Relaxed crystal structures

EuFe2P2 (I4/mmm), relaxed in r2SCAN:
{"group": "I4/mmm", "cell": {"a": 3.811, "c": 11.409}, "sites": [["Eu", "2a", 0, 0, 0], ["Fe", "4d", 0, 0.5, 0.25], ["P", "4e", 0, 0, 0.3577]]}

Fe2TlAs2 (Cmcm), relaxed in r2SCAN:
{"group": "Cmcm", "cell": {"a": 5.378, "b": 14.26, "c": 5.58}, "sites": [["Fe", "8e", 0.2365, 0, 0], ["Tl", "4c", 0, 0.2621, 0.25], ["As", "4c", 0, 0.5982, 0.25], ["As", "4c", 0, 0.8939, 0.25]]}

Fe2PbAs2 (Pm), relaxed in r2SCAN:
{"group": "Pm", "cell": {"a": 5.486, "b": 5.357, "c": 7.286, "beta": 110.27}, "sites": [["Fe", "2c", 0, 0.2352, 0], ["Fe", "2c", 0.4603, 0.2362, 0.996], ["Pb", "1a", 0.9353, 0, 0.4386], ["Pb", "1b", 0.4771, 0.5, 0.5208], ["As", "1a", 0.3537, 0, 0.2597], ["As", "1a", 0.6343, 0, 0.7854], ["As", "1b", 0.1215, 0.5, 0.773], ["As", "1b", 0.8252, 0.5, 0.2044]]}

Fe2TlP2 (I4/mmm), relaxed in r2SCAN:
{"group": "I4/mmm", "cell": {"a": 3.824, "c": 13.293}, "sites": [["Tl", "2a", 0, 0, 0], ["Fe", "4d", 0, 0.5, 0.25], ["P", "4e", 0, 0, 0.3412]]}

CeFe2Ge2 (I4/mmm), relaxed in r2SCAN:
{"group": "I4/mmm", "cell": {"a": 3.998, "c": 11.011}, "sites": [["Ce", "2a", 0, 0, 0], ["Fe", "4d", 0, 0.5, 0.25], ["Ge", "4e", 0, 0, 0.3825]]}
